Relaxed structures from a DFT study of an adlayer of Cp on Si-terminated TaSi2(10-12)

They can include metastable forms and reference structures, such as a clean host or a free molecule. Learned potentials proposed many of the starting structures, and made any amorphous part.

A slab (C5H5Si60Ta27), relaxed in rev-vdW-DF2 with the first 45 atoms held:
97
Lattice="14.3049 0 0 -4.6427 10.6756 0 0 0 25" pbc="T T F"
Si 10.787 1.638 6
Si 6.519 2.264 6.038
Si -0.298 5.197 6
Si 9.74 5.822 6.038
Si 2.923 8.755 6
Si -1.344 9.381 6.038
Si 13.721 0.529 6.488
Si 2.636 4.087 6.488
Si 5.857 7.646 6.488
Ta 8.317 0.564 6.88
Si 4.068 1.101 6.86
Ta 11.538 4.123 6.88
Si 7.289 4.66 6.86
Ta 0.454 7.681 6.88
Si 10.509 8.218 6.86
Ta 0.257 3.004 7.31
Ta 3.478 6.563 7.31
Ta 6.698 10.121 7.31
Ta 1.67 0.107 7.74
Ta 4.891 3.665 7.74
Ta 8.112 7.224 7.74
Si 9.069 3.049 7.759
Si -2.015 6.607 7.759
Si 1.205 10.166 7.759
Si 12.182 1.921 8.132
Si 1.098 5.48 8.132
Si 4.319 9.038 8.132
Si 6.761 2.045 8.581
Si 2.493 2.671 8.62
Si 9.981 5.604 8.581
Si 5.714 6.229 8.62
Si -1.103 9.162 8.581
Si 8.935 9.788 8.62
Si 9.695 0.936 9.069
Si -1.389 4.494 9.069
Si 1.831 8.053 9.069
Si 0.042 1.508 9.442
Si 3.263 5.067 9.442
Si 6.483 8.625 9.442
Ta 4.291 0.971 9.461
Ta 7.512 4.53 9.461
Ta 10.733 8.088 9.461
Ta 10.536 3.411 9.891
Ta -0.548 6.97 9.891
Ta 2.672 10.528 9.891
Ta 11.947 0.515 10.3
Si 5.046 3.45 10.307
Ta 0.865 4.091 10.316
Si 8.259 6.997 10.308
Ta 4.084 7.633 10.302
Si -2.824 10.559 10.307
Si 8.18 2.326 10.696
Si 11.397 5.887 10.701
Si 0.316 9.445 10.708
Si 2.716 2.455 11.228
Si 12.78 3.079 11.176
Si 1.715 6.697 11.183
Si 9.139 9.576 11.25
Si 4.912 10.199 11.169
Si 5.925 6.019 11.255
Si 5.66 1.377 11.678
Si 8.869 4.921 11.717
Si -2.207 8.487 11.71
Ta 0.282 1.39 12.025
Ta 3.511 4.963 12.009
Ta 6.722 8.524 12.024
Si 10.402 1.925 12.204
Si -0.672 5.461 12.241
Si 2.528 9.046 12.215
Ta 3.316 0.244 12.376
Ta 6.544 3.793 12.384
Ta 9.751 7.354 12.377
Ta 7.912 0.919 12.844
Ta 11.136 4.461 12.841
Si 12.209 0.246 12.941
Si 1.171 3.7 12.924
Si 4.345 7.38 12.939
Ta 0.047 8.044 12.909
Si 4.155 2.666 13.231
Si 7.361 6.223 13.243
Si -3.714 9.773 13.236
Si -2.274 6.866 13.542
Si 12.722 2.604 13.576
Si 8.862 3.311 13.619
Si 1.62 5.956 13.552
Si 4.907 9.77 13.57
Si 0.976 10.517 13.577
H 1.818 8.608 15.247
C 1.163 7.737 15.26
C 1.689 6.343 15.459
C -0.191 7.736 15.648
H 2.712 6.211 15.831
H -0.807 8.626 15.76
C 0.577 5.615 16.086
C -0.521 6.425 16.164
H 0.618 4.561 16.358
H -1.506 6.129 16.521

A slab (C5H5Si60Ta27), relaxed in rev-vdW-DF2 with the first 45 atoms held:
97
Lattice="14.3049 0 0 -4.6427 10.6756 0 0 0 25" pbc="T T F"
Si 10.787 1.638 6
Si 6.519 2.264 6.038
Si -0.298 5.197 6
Si 9.74 5.822 6.038
Si 2.923 8.755 6
Si -1.344 9.381 6.038
Si 13.721 0.529 6.488
Si 2.636 4.087 6.488
Si 5.857 7.646 6.488
Ta 8.317 0.564 6.88
Si 4.068 1.101 6.86
Ta 11.538 4.123 6.88
Si 7.289 4.66 6.86
Ta 0.454 7.681 6.88
Si 10.509 8.218 6.86
Ta 0.257 3.004 7.31
Ta 3.478 6.563 7.31
Ta 6.698 10.121 7.31
Ta 1.67 0.107 7.74
Ta 4.891 3.665 7.74
Ta 8.112 7.224 7.74
Si 9.069 3.049 7.759
Si -2.015 6.607 7.759
Si 1.205 10.166 7.759
Si 12.182 1.921 8.132
Si 1.098 5.48 8.132
Si 4.319 9.038 8.132
Si 6.761 2.045 8.581
Si 2.493 2.671 8.62
Si 9.981 5.604 8.581
Si 5.714 6.229 8.62
Si -1.103 9.162 8.581
Si 8.935 9.788 8.62
Si 9.695 0.936 9.069
Si -1.389 4.494 9.069
Si 1.831 8.053 9.069
Si 0.042 1.508 9.442
Si 3.263 5.067 9.442
Si 6.483 8.625 9.442
Ta 4.291 0.971 9.461
Ta 7.512 4.53 9.461
Ta 10.733 8.088 9.461
Ta 10.536 3.411 9.891
Ta -0.548 6.97 9.891
Ta 2.672 10.528 9.891
Ta 11.948 0.514 10.299
Si 5.049 3.454 10.306
Ta 0.866 4.075 10.305
Si 8.264 6.999 10.308
Ta 4.085 7.63 10.305
Si -2.81 10.561 10.311
Si 8.189 2.331 10.691
Si 11.398 5.888 10.694
Si 0.325 9.42 10.727
Si 2.71 2.459 11.241
Si 12.78 3.079 11.173
Si 1.69 6.665 11.19
Si 9.142 9.579 11.241
Si 4.912 10.192 11.169
Si 5.931 6.028 11.258
Si 5.663 1.407 11.678
Si 8.865 4.926 11.723
Si -2.181 8.484 11.721
Ta 0.29 1.407 12.022
Ta 3.519 4.969 12.01
Ta 6.734 8.533 12.024
Si 10.406 1.923 12.206
Si -0.667 5.469 12.201
Si 2.522 9.062 12.226
Ta 3.337 0.245 12.382
Ta 6.544 3.804 12.39
Ta 9.769 7.354 12.37
Ta 7.925 0.937 12.812
Ta 11.135 4.459 12.833
Si 12.218 0.258 12.939
Si 4.345 7.397 12.947
Si 1.164 3.748 12.952
Ta 0.073 8.037 12.955
Si 4.145 2.676 13.239
Si -3.72 9.79 13.217
Si 7.362 6.237 13.25
Si 1.658 6.07 13.546
Si -2.253 6.823 13.541
Si 12.742 2.622 13.573
Si 8.87 3.308 13.618
Si 4.927 9.792 13.573
Si 0.991 10.495 13.66
H 1.974 8.358 15.425
C 1.02 8.881 15.437
C -0.254 8.293 15.609
C 0.889 10.336 15.669
H -0.415 7.23 15.771
C -1.177 9.342 15.969
C -0.504 10.54 16.038
H 6.35 0.229 16.115
H -2.242 9.198 16.139
H 3.697 0.837 16.248

A slab (C5H5Si60Ta27), relaxed in rev-vdW-DF2 with the first 45 atoms held:
97
Lattice="14.3049 0 0 -4.6427 10.6756 0 0 0 25" pbc="T T F"
Si 10.787 1.638 6
Si 6.519 2.264 6.038
Si -0.298 5.197 6
Si 9.74 5.822 6.038
Si 2.923 8.755 6
Si -1.344 9.381 6.038
Si 13.721 0.529 6.488
Si 2.636 4.087 6.488
Si 5.857 7.646 6.488
Ta 8.317 0.564 6.88
Si 4.068 1.101 6.86
Ta 11.538 4.123 6.88
Si 7.289 4.66 6.86
Ta 0.454 7.681 6.88
Si 10.509 8.218 6.86
Ta 0.257 3.004 7.31
Ta 3.478 6.563 7.31
Ta 6.698 10.121 7.31
Ta 1.67 0.107 7.74
Ta 4.891 3.665 7.74
Ta 8.112 7.224 7.74
Si 9.069 3.049 7.759
Si -2.015 6.607 7.759
Si 1.205 10.166 7.759
Si 12.182 1.921 8.132
Si 1.098 5.48 8.132
Si 4.319 9.038 8.132
Si 6.761 2.045 8.581
Si 2.493 2.671 8.62
Si 9.981 5.604 8.581
Si 5.714 6.229 8.62
Si -1.103 9.162 8.581
Si 8.935 9.788 8.62
Si 9.695 0.936 9.069
Si -1.389 4.494 9.069
Si 1.831 8.053 9.069
Si 0.042 1.508 9.442
Si 3.263 5.067 9.442
Si 6.483 8.625 9.442
Ta 4.291 0.971 9.461
Ta 7.512 4.53 9.461
Ta 10.733 8.088 9.461
Ta 10.536 3.411 9.891
Ta -0.548 6.97 9.891
Ta 2.672 10.528 9.891
Ta 11.946 0.51 10.299
Si 5.043 3.45 10.31
Ta 0.865 4.081 10.308
Si 8.262 6.996 10.317
Ta 4.08 7.629 10.306
Si -2.828 10.564 10.306
Si 8.178 2.327 10.697
Si 11.398 5.882 10.699
Si 0.309 9.461 10.689
Si 2.715 2.454 11.229
Si 12.778 3.075 11.179
Si 1.705 6.685 11.191
Si 9.143 9.57 11.248
Si 4.911 10.194 11.169
Si 5.922 6.017 11.261
Si 5.654 1.375 11.683
Si 8.868 4.921 11.719
Si -2.227 8.499 11.716
Ta 0.278 1.387 12.021
Ta 3.505 4.96 12.019
Ta 6.723 8.519 12.025
Si 10.4 1.916 12.202
Si -0.657 5.453 12.216
Si 2.516 9.043 12.202
Ta 3.314 0.241 12.374
Ta 6.541 3.791 12.385
Ta 9.752 7.359 12.405
Ta 7.905 0.908 12.84
Ta 11.136 4.449 12.83
Si 12.208 0.235 12.943
Si 1.17 3.697 12.918
Si 4.329 7.384 12.949
Ta 0.034 8.036 12.869
Si 4.15 2.662 13.234
Si 7.366 6.22 13.245
Si -3.739 9.789 13.25
Si -2.25 6.817 13.537
Si 12.706 2.58 13.576
Si 8.859 3.303 13.612
Si 1.599 5.954 13.591
Si 4.902 9.763 13.571
Si 0.97 10.499 13.581
C 0.552 7.678 15.069
C -0.928 7.423 15.203
C 1.264 6.364 15.434
H -1.533 8.245 15.602
H 0.93 8.573 15.573
C -1.025 6.084 15.858
C 0.188 5.497 15.969
H 2.173 6.458 16.044
H -1.972 5.639 16.168
H 0.36 4.492 16.357

A slab (C5H5Si60Ta27), relaxed in rev-vdW-DF2 with the first 45 atoms held:
97
Lattice="14.3049 0 0 -4.6427 10.6756 0 0 0 25" pbc="T T F"
Si 10.787 1.638 6
Si 6.519 2.264 6.038
Si -0.298 5.197 6
Si 9.74 5.822 6.038
Si 2.923 8.755 6
Si -1.344 9.381 6.038
Si 13.721 0.529 6.488
Si 2.636 4.087 6.488
Si 5.857 7.646 6.488
Ta 8.317 0.564 6.88
Si 4.068 1.101 6.86
Ta 11.538 4.123 6.88
Si 7.289 4.66 6.86
Ta 0.454 7.681 6.88
Si 10.509 8.218 6.86
Ta 0.257 3.004 7.31
Ta 3.478 6.563 7.31
Ta 6.698 10.121 7.31
Ta 1.67 0.107 7.74
Ta 4.891 3.665 7.74
Ta 8.112 7.224 7.74
Si 9.069 3.049 7.759
Si -2.015 6.607 7.759
Si 1.205 10.166 7.759
Si 12.182 1.921 8.132
Si 1.098 5.48 8.132
Si 4.319 9.038 8.132
Si 6.761 2.045 8.581
Si 2.493 2.671 8.62
Si 9.981 5.604 8.581
Si 5.714 6.229 8.62
Si -1.103 9.162 8.581
Si 8.935 9.788 8.62
Si 9.695 0.936 9.069
Si -1.389 4.494 9.069
Si 1.831 8.053 9.069
Si 0.042 1.508 9.442
Si 3.263 5.067 9.442
Si 6.483 8.625 9.442
Ta 4.291 0.971 9.461
Ta 7.512 4.53 9.461
Ta 10.733 8.088 9.461
Ta 10.536 3.411 9.891
Ta -0.548 6.97 9.891
Ta 2.672 10.528 9.891
Ta 11.95 0.523 10.308
Si 5.041 3.437 10.316
Ta 0.86 4.071 10.307
Si 8.257 7.006 10.306
Ta 4.083 7.627 10.299
Si -2.821 10.567 10.31
Si 8.177 2.323 10.698
Si 11.393 5.902 10.689
Si 0.314 9.444 10.697
Si 12.789 3.127 11.192
Si 5.922 6.012 11.248
Si 1.69 6.635 11.168
Si 9.156 9.571 11.23
Si 4.914 10.192 11.179
Si 2.701 2.459 11.261
Si 5.647 1.363 11.718
Si 8.856 4.941 11.716
Si -2.209 8.492 11.683
Ta 0.284 1.402 12.019
Ta 3.502 4.96 12.025
Ta 6.719 8.505 12.021
Si 10.427 1.896 12.215
Si -0.706 5.484 12.202
Si 2.537 9.033 12.202
Ta 3.32 0.232 12.385
Ta 6.531 3.8 12.405
Ta 9.755 7.358 12.374
Ta 7.915 0.891 12.829
Ta 0.042 8.025 12.84
Si 12.253 0.14 12.919
Si 1.108 3.826 12.949
Ta 11.117 4.479 12.87
Si 4.343 7.352 12.943
Si 4.145 2.662 13.245
Si -3.713 9.778 13.234
Si 7.345 6.231 13.25
Si 8.833 3.258 13.538
Si 12.683 2.397 13.591
Si 1.682 6.205 13.57
Si -2.251 6.942 13.582
Si 4.842 9.697 13.575
Si 0.996 10.42 13.612
C 11.627 4.123 15.068
C 10.146 3.86 15.197
C 12.345 2.813 15.433
H 9.539 4.679 15.601
H 11.994 5.017 15.583
C 10.057 2.521 15.856
C 11.274 1.941 15.969
H -1.05 2.911 16.042
H 9.114 2.07 16.166
H 11.451 0.937 16.359

A slab (C10H10Si60Ta27), relaxed in rev-vdW-DF2 with the first 45 atoms held:
107
Lattice="14.3049 0 0 -4.6427 10.6756 0 0 0 25" pbc="T T F"
Si 10.787 1.638 6
Si 6.519 2.264 6.038
Si -0.298 5.197 6
Si 9.74 5.822 6.038
Si 2.923 8.755 6
Si -1.344 9.381 6.038
Si 13.721 0.529 6.488
Si 2.636 4.087 6.488
Si 5.857 7.646 6.488
Ta 8.317 0.564 6.88
Si 4.068 1.101 6.86
Ta 11.538 4.123 6.88
Si 7.289 4.66 6.86
Ta 0.454 7.681 6.88
Si 10.509 8.218 6.86
Ta 0.257 3.004 7.31
Ta 3.478 6.563 7.31
Ta 6.698 10.121 7.31
Ta 1.67 0.107 7.74
Ta 4.891 3.665 7.74
Ta 8.112 7.224 7.74
Si 9.069 3.049 7.759
Si -2.015 6.607 7.759
Si 1.205 10.166 7.759
Si 12.182 1.921 8.132
Si 1.098 5.48 8.132
Si 4.319 9.038 8.132
Si 6.761 2.045 8.581
Si 2.493 2.671 8.62
Si 9.981 5.604 8.581
Si 5.714 6.229 8.62
Si -1.103 9.162 8.581
Si 8.935 9.788 8.62
Si 9.695 0.936 9.069
Si -1.389 4.494 9.069
Si 1.831 8.053 9.069
Si 0.042 1.508 9.442
Si 3.263 5.067 9.442
Si 6.483 8.625 9.442
Ta 4.291 0.971 9.461
Ta 7.512 4.53 9.461
Ta 10.733 8.088 9.461
Ta 10.536 3.411 9.891
Ta -0.548 6.97 9.891
Ta 2.672 10.528 9.891
Ta 11.948 0.53 10.313
Si 5.036 3.449 10.303
Ta 0.862 4.098 10.331
Si 8.253 6.997 10.305
Ta 4.082 7.633 10.298
Si -2.825 10.564 10.303
Si 8.176 2.329 10.698
Si 11.395 5.891 10.708
Si 0.316 9.444 10.712
Si 2.717 2.456 11.22
Si 12.801 3.138 11.183
Si 5.925 6.017 11.24
Si 1.716 6.704 11.195
Si 9.159 9.566 11.214
Si 4.918 10.198 11.174
Si 5.657 1.385 11.674
Si 8.872 4.933 11.711
Si -2.194 8.498 11.684
Ta 0.283 1.383 12.013
Ta 3.503 4.962 12.012
Ta 6.717 8.502 12.023
Si 10.408 1.895 12.227
Si -0.707 5.471 12.231
Si 2.53 9.05 12.185
Ta 3.314 0.25 12.373
Ta 6.526 3.801 12.374
Ta 9.748 7.361 12.368
Ta 7.911 0.905 12.843
Si 12.279 0.101 12.921
Si 1.178 3.686 12.942
Ta 11.124 4.474 12.903
Si 4.367 7.348 12.933
Ta 0.053 8.059 12.931
Si 4.13 2.667 13.235
Si 7.349 6.214 13.242
Si -3.715 9.768 13.231
Si 12.653 2.354 13.536
Si 8.8 3.297 13.528
Si -2.283 6.947 13.54
Si 1.584 5.938 13.561
Si 4.85 9.71 13.568
Si 0.967 10.535 13.565
H 2.111 8.631 15.041
C 12.133 4.103 15.232
H -1.527 4.978 15.246
C 1.403 7.82 15.213
C 12.678 2.716 15.444
C 1.838 6.409 15.464
C 10.773 4.087 15.611
H 10.153 4.973 15.739
H 2.885 6.207 15.718
C 0.099 7.956 15.719
H -0.61 2.602 15.838
H -0.457 8.889 15.787
C 11.568 1.976 16.061
C 10.459 2.771 16.13
H 11.619 0.923 16.334
C 0.759 5.825 16.261
C -0.267 6.727 16.376
H 9.475 2.461 16.482
H 0.762 4.799 16.626
H -1.224 6.553 16.866

A slab (C10H10Si60Ta27), relaxed in rev-vdW-DF2 with the first 45 atoms held:
107
Lattice="14.3049 0 0 -4.6427 10.6756 0 0 0 25" pbc="T T F"
Si 10.787 1.638 6
Si 6.519 2.264 6.038
Si -0.298 5.197 6
Si 9.74 5.822 6.038
Si 2.923 8.755 6
Si -1.344 9.381 6.038
Si 13.721 0.529 6.488
Si 2.636 4.087 6.488
Si 5.857 7.646 6.488
Ta 8.317 0.564 6.88
Si 4.068 1.101 6.86
Ta 11.538 4.123 6.88
Si 7.289 4.66 6.86
Ta 0.454 7.681 6.88
Si 10.509 8.218 6.86
Ta 0.257 3.004 7.31
Ta 3.478 6.563 7.31
Ta 6.698 10.121 7.31
Ta 1.67 0.107 7.74
Ta 4.891 3.665 7.74
Ta 8.112 7.224 7.74
Si 9.069 3.049 7.759
Si -2.015 6.607 7.759
Si 1.205 10.166 7.759
Si 12.182 1.921 8.132
Si 1.098 5.48 8.132
Si 4.319 9.038 8.132
Si 6.761 2.045 8.581
Si 2.493 2.671 8.62
Si 9.981 5.604 8.581
Si 5.714 6.229 8.62
Si -1.103 9.162 8.581
Si 8.935 9.788 8.62
Si 9.695 0.936 9.069
Si -1.389 4.494 9.069
Si 1.831 8.053 9.069
Si 0.042 1.508 9.442
Si 3.263 5.067 9.442
Si 6.483 8.625 9.442
Ta 4.291 0.971 9.461
Ta 7.512 4.53 9.461
Ta 10.733 8.088 9.461
Ta 10.536 3.411 9.891
Ta -0.548 6.97 9.891
Ta 2.672 10.528 9.891
Ta 11.95 0.517 10.302
Si 5.039 3.451 10.296
Ta 0.862 4.095 10.319
Si 8.26 6.993 10.303
Ta 4.083 7.63 10.299
Si -2.819 10.565 10.298
Si 8.185 2.322 10.692
Si 11.395 5.888 10.723
Si 0.314 9.444 10.706
Si 12.782 3.074 11.134
Si 2.719 2.461 11.219
Si 5.934 6.026 11.231
Si 1.717 6.69 11.182
Si 4.918 10.185 11.171
Si 9.137 9.583 11.252
Si 5.649 1.381 11.663
Si -2.195 8.502 11.684
Si 8.889 4.925 11.771
Ta 0.294 1.384 12.016
Ta 3.516 4.964 12.008
Ta 6.733 8.523 12.022
Si -0.676 5.458 12.244
Si 2.519 9.027 12.19
Si 10.384 1.942 12.258
Ta 3.31 0.252 12.369
Ta 6.523 3.797 12.359
Ta 9.753 7.368 12.361
Ta 7.888 0.869 12.791
Si 1.192 3.693 12.926
Ta 11.173 4.474 12.914
Si 4.377 7.35 12.939
Ta 0.051 8.047 12.909
Si 12.182 0.241 12.953
Si 4.155 2.668 13.228
Si -3.703 9.772 13.227
Si 7.301 6.242 13.253
Si 12.816 2.612 13.485
Si -2.257 6.936 13.531
Si 8.727 3.199 13.627
Si 1.599 5.943 13.553
Si 4.855 9.711 13.57
Si 0.964 10.532 13.563
H 2.007 8.609 15.121
C 1.297 7.788 15.214
H 9.983 5.735 15.252
C 10.147 4.665 15.353
C 9.043 3.682 15.523
C 1.731 6.371 15.458
C -0.039 7.899 15.641
H -0.595 8.832 15.723
C 11.332 4.047 15.767
H 12.304 4.527 15.834
H 2.757 6.183 15.796
H 8.072 4.032 15.894
C 9.674 2.51 16.132
C 11.024 2.72 16.235
C 0.602 5.756 16.169
C -0.432 6.648 16.246
H 9.145 1.588 16.372
H 0.589 4.718 16.5
H 11.759 1.994 16.582
H -1.416 6.462 16.676

A slab (C10H10Si60Ta27), relaxed in rev-vdW-DF2 with the first 45 atoms held:
107
Lattice="14.3049 0 0 -4.6427 10.6756 0 0 0 25" pbc="T T F"
Si 10.787 1.638 6
Si 6.519 2.264 6.038
Si -0.298 5.197 6
Si 9.74 5.822 6.038
Si 2.923 8.755 6
Si -1.344 9.381 6.038
Si 13.721 0.529 6.488
Si 2.636 4.087 6.488
Si 5.857 7.646 6.488
Ta 8.317 0.564 6.88
Si 4.068 1.101 6.86
Ta 11.538 4.123 6.88
Si 7.289 4.66 6.86
Ta 0.454 7.681 6.88
Si 10.509 8.218 6.86
Ta 0.257 3.004 7.31
Ta 3.478 6.563 7.31
Ta 6.698 10.121 7.31
Ta 1.67 0.107 7.74
Ta 4.891 3.665 7.74
Ta 8.112 7.224 7.74
Si 9.069 3.049 7.759
Si -2.015 6.607 7.759
Si 1.205 10.166 7.759
Si 12.182 1.921 8.132
Si 1.098 5.48 8.132
Si 4.319 9.038 8.132
Si 6.761 2.045 8.581
Si 2.493 2.671 8.62
Si 9.981 5.604 8.581
Si 5.714 6.229 8.62
Si -1.103 9.162 8.581
Si 8.935 9.788 8.62
Si 9.695 0.936 9.069
Si -1.389 4.494 9.069
Si 1.831 8.053 9.069
Si 0.042 1.508 9.442
Si 3.263 5.067 9.442
Si 6.483 8.625 9.442
Ta 4.291 0.971 9.461
Ta 7.512 4.53 9.461
Ta 10.733 8.088 9.461
Ta 10.536 3.411 9.891
Ta -0.548 6.97 9.891
Ta 2.672 10.528 9.891
Ta 11.948 0.523 10.307
Si 5.04 3.447 10.311
Ta 0.859 4.091 10.329
Si 8.248 7.003 10.303
Ta 4.081 7.628 10.299
Si -2.828 10.566 10.305
Si 8.177 2.323 10.694
Si 11.389 5.905 10.693
Si 0.314 9.446 10.711
Si 2.717 2.454 11.221
Si 12.792 3.126 11.194
Si 5.928 6.012 11.24
Si 1.714 6.695 11.188
Si 9.155 9.569 11.219
Si 4.916 10.194 11.175
Si 5.656 1.384 11.676
Si 8.857 4.941 11.719
Si -2.202 8.501 11.683
Ta 0.276 1.381 12.022
Ta 3.504 4.956 12.012
Ta 6.713 8.501 12.021
Si 10.42 1.893 12.205
Si -0.708 5.466 12.22
Si 2.527 9.039 12.191
Ta 3.311 0.248 12.375
Ta 6.529 3.804 12.399
Ta 9.741 7.361 12.364
Ta 7.911 0.894 12.829
Si 12.266 0.111 12.918
Si 1.178 3.678 12.941
Ta 11.117 4.472 12.877
Si 4.362 7.338 12.939
Ta 0.041 8.046 12.919
Si 4.135 2.664 13.238
Si -3.718 9.765 13.233
Si 7.327 6.228 13.256
Si 8.818 3.252 13.534
Si 1.574 5.927 13.549
Si -2.294 6.932 13.525
Si 12.642 2.362 13.586
Si 4.833 9.689 13.567
Si 0.968 10.52 13.56
C 11.599 4.069 15.068
H 2.033 8.592 15.098
C 10.114 3.82 15.192
C 1.322 7.776 15.221
C 12.306 2.754 15.434
C 1.752 6.359 15.457
H 9.516 4.643 15.604
H 11.969 4.96 15.578
C -0.003 7.896 15.675
C 10.014 2.479 15.847
H 2.785 6.159 15.763
H -0.557 8.83 15.755
C 11.226 1.889 15.963
H -1.092 2.842 16.049
H 9.065 2.031 16.143
C 0.637 5.75 16.189
H 11.393 0.881 16.346
C -0.392 6.647 16.286
H 0.626 4.714 16.524
H -1.365 6.466 16.738

A slab (C15H15Si60Ta27), relaxed in rev-vdW-DF2 with the first 45 atoms held:
117
Lattice="14.3049 0 0 -4.6427 10.6756 0 0 0 25" pbc="T T F"
Si 10.787 1.638 6
Si 6.519 2.264 6.038
Si -0.298 5.197 6
Si 9.74 5.822 6.038
Si 2.923 8.755 6
Si -1.344 9.381 6.038
Si 13.721 0.529 6.488
Si 2.636 4.087 6.488
Si 5.857 7.646 6.488
Ta 8.317 0.564 6.88
Si 4.068 1.101 6.86
Ta 11.538 4.123 6.88
Si 7.289 4.66 6.86
Ta 0.454 7.681 6.88
Si 10.509 8.218 6.86
Ta 0.257 3.004 7.31
Ta 3.478 6.563 7.31
Ta 6.698 10.121 7.31
Ta 1.67 0.107 7.74
Ta 4.891 3.665 7.74
Ta 8.112 7.224 7.74
Si 9.069 3.049 7.759
Si -2.015 6.607 7.759
Si 1.205 10.166 7.759
Si 12.182 1.921 8.132
Si 1.098 5.48 8.132
Si 4.319 9.038 8.132
Si 6.761 2.045 8.581
Si 2.493 2.671 8.62
Si 9.981 5.604 8.581
Si 5.714 6.229 8.62
Si -1.103 9.162 8.581
Si 8.935 9.788 8.62
Si 9.695 0.936 9.069
Si -1.389 4.494 9.069
Si 1.831 8.053 9.069
Si 0.042 1.508 9.442
Si 3.263 5.067 9.442
Si 6.483 8.625 9.442
Ta 4.291 0.971 9.461
Ta 7.512 4.53 9.461
Ta 10.733 8.088 9.461
Ta 10.536 3.411 9.891
Ta -0.548 6.97 9.891
Ta 2.672 10.528 9.891
Ta 11.944 0.506 10.29
Si 5.041 3.439 10.303
Ta 0.866 4.074 10.308
Si 8.275 7.014 10.299
Ta 4.087 7.644 10.312
Si -2.818 10.545 10.303
Si 8.174 2.317 10.705
Si 11.404 5.874 10.681
Si 0.303 9.462 10.693
Si 1.716 6.641 11.121
Si 4.925 10.242 11.149
Si 2.703 2.446 11.224
Si 12.788 3.065 11.175
Si 9.165 9.583 11.224
Si 5.918 5.992 11.253
Si 5.668 1.397 11.691
Si 8.82 4.939 11.771
Si -2.185 8.477 11.777
Ta 0.287 1.389 12.029
Ta 3.501 4.931 12.039
Ta 6.73 8.56 11.97
Si 10.417 1.883 12.174
Si -0.728 5.496 12.204
Si 2.552 8.988 12.237
Ta 3.323 0.238 12.362
Ta 9.781 7.359 12.358
Ta 6.521 3.777 12.456
Ta 11.119 4.436 12.759
Si 12.241 0.231 12.938
Ta 7.934 0.887 12.875
Si 1.093 3.731 12.947
Si 4.367 7.275 12.903
Ta 0.094 8.033 12.891
Si 4.086 2.644 13.248
Si 7.392 6.429 13.197
Si -3.79 9.784 13.262
Si 1.562 6.01 13.444
Si 4.869 9.517 13.549
Si 0.982 10.471 13.491
Si 12.697 2.575 13.584
Si 8.828 3.256 13.6
Si -2.332 6.718 13.664
C 7.128 4.192 14.819
C 7.003 5.704 14.97
C -0.383 7.871 15.099
C 9.07 0.531 15.236
H 9.754 1.377 15.22
H 6.283 3.586 15.183
C 0.814 6.958 15.215
H 5.998 6.054 15.259
C 8.477 3.837 15.447
C -1.605 7.037 15.455
C 4.927 9.811 15.477
C 7.7 0.56 15.587
H 1.736 7.4 15.608
H -0.294 8.835 15.608
H 7.094 1.455 15.708
C 0.288 5.712 15.845
C 8.141 6.114 15.838
H 5.945 9.67 15.859
C -1.059 5.763 15.973
H 8.531 2.946 16.087
H 0.917 4.864 16.117
C 8.978 5.078 16.061
H 8.313 7.147 16.146
H -2.364 7.533 16.079
C 3.797 9.118 16.104
C 2.706 9.942 16.135
H -1.677 4.942 16.343
H 3.829 8.075 16.419
H 1.712 9.676 16.494
H 9.91 5.13 16.625
